Relaxed point defects in Lu2Mo3O12 (Pbcn)

Each is one defect in a periodic cell, named by the atoms that it adds and removes. Nearby atoms may have rearranged, and its site needn't be the most stable one. Unless it was free, the lattice is the bulk crystal's, which may come from another functional.

Co in place of one Lu atom (CoLu7Mo12O48, atomic moments summing to 3.9 μB), loosely relaxed in r2SCAN:
68
Lattice="0 9.877 0 0 0 9.9825 13.7534 0 0" pbc="T T T"
O 10.483 3.096 0.18
O 10.179 8.08 0.211
Co 1.53 2.449 0.296
Lu 5.197 7.428 0.334
O 13.35 3.027 0.587
O 7.307 8.063 0.666
O 8.769 0.64 0.83
O 11.894 5.516 0.835
Mo 11.838 3.768 1.098
Mo 8.844 8.786 1.134
O 7.723 3.694 1.375
O 13.083 8.602 1.355
O 1.21 0.945 1.498
O 5.683 5.724 1.671
O 2.072 3.55 1.933
O 4.55 8.475 2.176
Mo 0.176 9.702 2.438
Mo 6.853 4.71 2.519
O 11.595 3.451 2.818
O 9.123 8.514 2.85
O 12.736 0.752 3.33
O 8.018 5.745 3.34
O 1.116 8.758 3.594
O 6.027 3.697 3.692
Mo 1.944 3.911 3.654
O 1.89 5.659 3.946
Mo 4.871 8.793 3.884
O 4.846 0.648 4.199
O 0.469 3.185 4.274
O 6.456 8.162 4.288
O 3.288 3.214 4.563
Lu 12.195 2.438 4.697
Lu 8.494 7.427 4.669
O 3.688 7.986 4.912
O 10.158 1.809 5.217
O 10.474 6.688 5.196
Lu 5.189 2.498 5.346
Lu 1.642 7.389 5.308
O 7.283 1.789 5.616
O 13.295 6.802 5.561
O 11.91 4.284 5.857
O 8.799 9.235 5.874
Mo 8.82 1.1 6.13
Mo 11.816 6.025 6.118
O 7.714 6.22 6.323
O 13.011 1.254 6.373
O 5.65 4.229 6.652
O 1.272 9.088 6.707
O 2.106 6.094 7.104
O 4.519 1.514 7.232
Mo 6.834 5.234 7.487
Mo 0.131 0.269 7.555
O 9.024 1.418 7.848
O 11.61 6.362 7.836
O 7.969 4.194 8.348
O 12.738 9.113 8.412
O 6.009 6.294 8.622
O 0.969 1.304 8.707
Mo 1.942 5.762 8.833
Mo 4.727 1.172 8.956
O 1.809 4.007 9.168
O 4.773 9.297 9.219
O 6.28 1.854 9.449
O 0.481 6.561 9.367
Lu 8.419 2.49 9.682
O 3.29 6.472 9.713
Lu 12.196 7.39 9.704
O 3.421 1.885 9.9

Co in place of one Lu atom (CoLu7Mo12O48, charge +2, atomic moments summing to 1.8 μB), loosely relaxed in r2SCAN:
68
Lattice="0 9.877 0 0 0 9.9825 13.7534 0 0" pbc="T T T"
O 3.278 1.983 0.056
O 10.553 3.052 0.189
O 10.197 8.051 0.249
Co 1.522 2.463 0.3
Lu 5.206 7.426 0.338
O 13.487 2.914 0.505
O 7.298 8.067 0.628
O 8.767 0.63 0.822
O 11.988 5.432 0.793
Mo 11.933 3.7 1.055
Mo 8.834 8.775 1.13
O 13.124 8.657 1.338
O 7.73 3.69 1.388
O 1.275 1.017 1.474
O 1.995 3.563 1.729
O 5.678 5.72 1.653
O 4.564 8.484 2.173
Mo 0.221 9.742 2.419
Mo 6.844 4.711 2.52
O 11.709 3.409 2.764
O 9.066 8.502 2.849
O 12.788 0.778 3.322
O 7.995 5.745 3.349
Mo 1.923 3.879 3.54
O 1.15 8.793 3.572
O 6.006 3.696 3.689
O 1.85 5.598 3.908
Mo 4.859 8.782 3.891
O 4.819 0.633 4.243
O 0.492 3.127 4.184
O 6.432 8.15 4.316
O 3.281 3.187 4.394
Lu 12.176 2.426 4.743
Lu 8.473 7.427 4.696
O 3.664 7.948 4.889
O 10.166 1.803 5.247
O 10.466 6.686 5.212
Lu 5.202 2.502 5.331
Lu 1.636 7.382 5.308
O 13.284 6.866 5.494
O 7.262 1.79 5.633
O 11.979 4.312 5.814
O 8.782 9.241 5.893
Mo 8.804 1.101 6.146
Mo 11.84 6.055 6.094
O 7.698 6.176 6.325
O 13.085 1.307 6.455
O 5.607 4.208 6.667
O 1.288 9.125 6.756
O 2.049 6.078 7.122
O 4.432 1.571 7.313
Mo 6.802 5.218 7.493
Mo 0.202 0.324 7.627
O 11.678 6.405 7.82
O 8.991 1.419 7.866
O 7.921 4.177 8.379
O 12.816 9.176 8.471
O 5.977 6.305 8.605
O 1.081 1.382 8.808
Mo 1.927 5.71 8.844
Mo 4.628 1.24 9.02
O 1.779 3.906 9.12
O 4.659 9.381 9.277
O 0.491 6.509 9.423
O 6.178 1.891 9.506
Lu 8.415 2.484 9.702
O 3.283 6.41 9.698
Lu 12.192 7.394 9.709

Co in place of one Lu atom (CoLu7Mo12O48, charge +4, atomic moments summing to 3.5 μB), loosely relaxed in r2SCAN:
68
Lattice="0 9.877 0 0 0 9.9825 13.7534 0 0" pbc="T T T"
O 3.283 1.996 0.074
O 10.537 3.046 0.215
O 10.183 8.017 0.232
Co 1.515 2.456 0.297
Lu 5.172 7.449 0.305
O 13.482 2.904 0.488
O 7.288 8.028 0.584
O 8.75 0.596 0.8
O 12 5.421 0.796
Mo 11.93 3.691 1.064
Mo 8.821 8.737 1.094
O 13.132 8.666 1.339
O 7.709 3.702 1.409
O 1.281 1.043 1.477
O 5.688 5.754 1.648
O 1.989 3.567 1.706
O 4.601 8.472 2.178
Mo 0.221 9.745 2.424
Mo 6.828 4.727 2.526
O 11.716 3.403 2.771
O 9.029 8.461 2.827
O 12.785 0.768 3.325
O 7.981 5.757 3.387
Mo 1.911 3.876 3.527
O 1.15 8.791 3.574
O 5.981 3.737 3.711
O 1.855 5.59 3.909
Mo 4.879 8.769 3.899
O 4.867 0.631 4.237
O 0.484 3.128 4.169
O 6.449 8.13 4.349
O 3.267 3.165 4.375
Lu 12.18 2.425 4.749
Lu 8.514 7.442 4.714
O 3.667 7.962 4.882
O 10.146 1.833 5.247
O 10.476 6.684 5.225
Lu 5.156 2.499 5.338
Lu 1.633 7.376 5.304
O 13.291 6.855 5.498
O 7.242 1.828 5.606
O 11.988 4.302 5.829
O 8.748 9.276 5.884
Mo 8.785 1.145 6.134
Mo 11.851 6.045 6.107
O 7.737 6.184 6.336
O 13.089 1.301 6.467
O 5.648 4.222 6.635
O 1.28 9.11 6.763
O 2.057 6.062 7.117
O 4.439 1.599 7.316
Mo 6.833 5.222 7.498
Mo 0.2 0.312 7.632
O 11.691 6.402 7.829
O 8.955 1.461 7.858
O 7.935 4.181 8.4
O 12.813 9.173 8.474
O 5.98 6.296 8.598
O 1.101 1.377 8.827
Mo 1.926 5.697 8.83
Mo 4.632 1.26 9.022
O 1.77 3.878 9.118
O 4.653 9.4 9.273
O 0.501 6.503 9.413
O 6.179 1.909 9.513
Lu 8.421 2.484 9.731
O 3.29 6.385 9.684
Lu 12.203 7.383 9.718

Co in place of one Lu atom (CoLu7Mo12O48, charge -2, atomic moments summing to 2.1 μB), loosely relaxed in r2SCAN:
68
Lattice="0 9.877 0 0 0 9.9825 13.7534 0 0" pbc="T T T"
O 10.477 3.074 0.163
O 10.147 8.075 0.177
Co 1.534 2.446 0.296
Lu 5.162 7.433 0.318
O 13.332 3.079 0.644
O 7.308 8.048 0.688
O 8.75 0.636 0.833
O 11.867 5.541 0.835
Mo 11.818 3.783 1.117
Mo 8.846 8.779 1.128
O 7.729 3.703 1.359
O 13.009 8.555 1.36
O 1.138 0.851 1.597
O 5.703 5.735 1.693
O 2.096 3.562 1.989
O 4.558 8.463 2.185
Mo 6.871 4.711 2.519
Mo 0.105 9.65 2.483
O 11.535 3.478 2.848
O 9.151 8.506 2.847
O 8.051 5.732 3.345
O 12.648 0.728 3.377
O 6.055 3.692 3.691
Mo 1.954 3.943 3.675
O 1.054 8.692 3.651
O 1.946 5.707 3.928
Mo 4.896 8.798 3.883
O 4.944 0.66 4.162
O 0.436 3.26 4.282
O 6.468 8.12 4.286
O 3.301 3.214 4.601
Lu 12.217 2.432 4.67
Lu 8.528 7.425 4.655
O 3.7 8.057 4.931
O 10.14 1.806 5.199
O 10.501 6.707 5.159
Lu 1.639 7.392 5.33
Lu 5.17 2.5 5.355
O 7.293 1.805 5.638
O 13.316 6.703 5.657
O 11.816 4.255 5.899
O 8.786 9.23 5.861
Mo 8.827 1.098 6.129
Mo 11.784 5.995 6.149
O 7.742 6.246 6.328
O 12.991 1.304 6.375
O 5.701 4.24 6.637
O 1.257 9.083 6.708
O 2.224 6.106 7.036
O 4.529 1.504 7.18
Mo 6.877 5.238 7.486
Mo 0.085 0.261 7.551
O 9.056 1.401 7.849
O 11.483 6.34 7.845
O 8.029 4.196 8.318
O 12.649 9.098 8.376
O 6.057 6.275 8.642
O 0.893 1.251 8.724
Mo 1.968 5.805 8.78
Mo 4.758 1.171 8.925
O 1.851 4.105 9.106
O 0.443 6.58 9.25
O 4.839 9.281 9.215
O 6.314 1.904 9.414
Lu 8.444 2.485 9.672
O 3.306 6.522 9.736
Lu 12.226 7.386 9.694
O 3.447 1.849 9.835

Co in place of one Lu atom (CoLu7Mo12O48, charge -1, atomic moments summing to 3 μB), loosely relaxed in r2SCAN:
68
Lattice="0 9.877 0 0 0 9.9825 13.7534 0 0" pbc="T T T"
O 10.475 3.084 0.17
O 10.162 8.073 0.191
Co 1.517 2.447 0.294
Lu 5.181 7.43 0.331
O 13.321 3.059 0.614
O 7.312 8.05 0.685
O 8.762 0.636 0.824
O 11.862 5.53 0.847
Mo 11.814 3.778 1.11
Mo 8.85 8.781 1.132
O 7.734 3.701 1.375
O 13.026 8.547 1.383
O 1.155 0.854 1.558
O 5.691 5.723 1.68
O 2.085 3.558 1.974
O 4.559 8.469 2.185
Mo 6.863 4.714 2.522
Mo 0.127 9.656 2.473
O 11.552 3.463 2.833
O 9.15 8.515 2.849
O 8.03 5.75 3.342
O 12.684 0.73 3.365
O 1.092 8.716 3.628
O 6.046 3.699 3.697
Mo 1.949 3.925 3.673
O 1.911 5.68 3.934
Mo 4.883 8.797 3.889
O 4.862 0.656 4.189
O 0.455 3.221 4.294
O 6.475 8.173 4.288
O 3.298 3.221 4.588
Lu 12.206 2.428 4.676
Lu 8.518 7.434 4.664
O 3.71 7.998 4.926
O 10.143 1.826 5.206
O 10.482 6.687 5.187
Lu 1.643 7.388 5.313
Lu 5.181 2.501 5.352
O 7.285 1.786 5.609
O 13.305 6.749 5.589
O 11.876 4.264 5.874
O 8.814 9.238 5.871
Mo 8.824 1.105 6.125
Mo 11.808 6.003 6.13
O 7.727 6.239 6.324
O 12.968 1.26 6.37
O 5.681 4.234 6.65
O 1.242 9.079 6.699
O 2.167 6.119 7.058
O 4.547 1.501 7.205
Mo 0.091 0.26 7.544
Mo 6.858 5.243 7.488
O 9.028 1.425 7.844
O 11.57 6.342 7.84
O 7.999 4.205 8.341
O 12.684 9.109 8.405
O 6.037 6.293 8.631
O 0.926 1.284 8.679
Mo 1.961 5.802 8.795
Mo 4.758 1.168 8.939
O 1.853 4.087 9.092
O 4.826 9.287 9.212
O 0.468 6.583 9.317
O 6.301 1.884 9.443
Lu 8.429 2.491 9.68
O 3.309 6.513 9.712
Lu 12.216 7.383 9.704
O 3.456 1.857 9.859

Co in place of one Lu atom (CoLu7Mo12O48, charge +1, atomic moments summing to 0.9 μB), loosely relaxed in r2SCAN:
68
Lattice="0 9.877 0 0 0 9.9825 13.7534 0 0" pbc="T T T"
O 3.297 1.98 0.009
O 10.542 3.045 0.181
O 10.192 8.05 0.239
Co 1.512 2.454 0.299
Lu 5.186 7.439 0.331
O 13.464 2.918 0.54
O 7.299 8.068 0.642
O 8.768 0.63 0.823
O 11.973 5.433 0.797
Mo 11.923 3.694 1.059
Mo 8.838 8.775 1.132
O 13.112 8.639 1.347
O 7.735 3.7 1.389
O 1.267 0.981 1.468
O 5.684 5.73 1.657
O 2.002 3.535 1.757
O 4.557 8.482 2.184
Mo 0.223 9.732 2.418
Mo 6.844 4.716 2.521
O 11.677 3.407 2.773
O 9.085 8.506 2.851
O 12.792 0.774 3.329
O 7.999 5.748 3.351
Mo 1.926 3.881 3.542
O 1.158 8.782 3.574
O 6.014 3.697 3.693
O 1.858 5.61 3.892
Mo 4.859 8.784 3.898
O 4.823 0.635 4.244
O 0.487 3.144 4.193
O 6.441 8.159 4.307
O 3.283 3.193 4.41
Lu 12.187 2.422 4.726
Lu 8.473 7.426 4.689
O 3.68 7.947 4.912
O 10.162 1.805 5.242
O 10.467 6.691 5.207
Lu 5.187 2.505 5.34
Lu 1.642 7.379 5.303
O 13.285 6.852 5.51
O 7.264 1.79 5.631
O 11.959 4.306 5.816
O 8.783 9.242 5.891
Mo 8.803 1.103 6.145
Mo 11.834 6.048 6.099
O 7.701 6.197 6.33
O 13.073 1.302 6.445
O 5.619 4.222 6.662
O 1.287 9.122 6.75
O 2.061 6.068 7.107
O 4.45 1.568 7.299
Mo 6.809 5.227 7.496
Mo 0.194 0.319 7.622
O 11.656 6.397 7.821
O 8.993 1.418 7.864
O 7.937 4.187 8.369
O 12.805 9.162 8.46
O 5.987 6.309 8.613
O 1.053 1.377 8.802
Mo 1.93 5.707 8.838
Mo 4.633 1.247 9.019
O 1.787 3.934 9.137
O 4.688 9.378 9.27
O 0.486 6.515 9.401
O 6.192 1.903 9.506
Lu 8.403 2.489 9.702
O 3.283 6.424 9.699
Lu 12.208 7.384 9.717

Co in place of one Lu atom (CoLu7Mo12O48, charge +3, atomic moments summing to 0.9 μB), loosely relaxed in r2SCAN:
68
Lattice="0 9.877 0 0 0 9.9825 13.7534 0 0" pbc="T T T"
O 10.201 8.197 0.236
O 10.509 3.146 0.276
Lu 5.292 7.329 0.294
Co 1.379 2.649 0.475
O 13.388 3.094 0.595
O 7.322 8.061 0.611
O 8.669 0.688 0.908
O 11.874 5.574 0.92
Mo 11.838 3.841 1.181
Mo 8.815 8.827 1.153
O 7.682 3.658 1.295
O 13.043 8.774 1.395
O 1.137 1.158 1.533
O 5.686 5.701 1.646
O 1.986 3.625 1.871
O 4.551 8.476 2.036
Mo 6.892 4.704 2.463
Mo 0.132 9.831 2.503
O 11.646 3.517 2.892
O 9.064 8.505 2.856
O 8.099 5.711 3.237
O 12.706 0.832 3.441
O 6.068 3.704 3.65
O 1.086 8.857 3.608
Mo 1.929 3.856 3.68
Mo 4.873 8.766 3.751
O 4.912 0.624 4.048
O 1.881 5.577 4.036
O 6.417 8.07 4.184
O 0.494 3.105 4.31
O 3.293 3.137 4.488
Lu 8.451 7.362 4.657
Lu 12.15 2.516 4.832
O 3.633 8.024 4.778
Lu 5.306 2.447 5.188
O 10.46 6.688 5.253
Lu 1.659 7.356 5.263
O 10.248 1.73 5.394
O 13.278 6.964 5.505
O 7.335 1.743 5.621
O 12.036 4.381 5.938
O 8.773 9.158 5.883
Mo 11.854 6.136 6.144
Mo 8.829 1.003 6.19
O 7.605 6.061 6.212
O 13.271 1.371 6.582
O 5.573 4.043 6.677
O 1.394 9.156 6.736
O 4.516 1.258 7.029
O 1.967 6.143 7.18
Mo 6.783 5.096 7.427
Mo 0.411 0.35 7.654
O 8.952 1.253 7.929
O 11.698 6.556 7.859
O 7.956 4.081 8.274
O 5.979 6.165 8.571
O 13.05 9.274 8.555
Mo 4.626 1.007 8.73
O 1.531 1.517 8.858
Mo 1.887 5.81 8.911
O 4.801 9.192 9.015
O 6.015 1.814 9.347
O 1.781 4.005 9.295
O 2.84 1.546 9.536
O 0.474 6.617 9.527
Lu 8.465 2.475 9.673
O 3.268 6.506 9.704
Lu 12.158 7.466 9.786
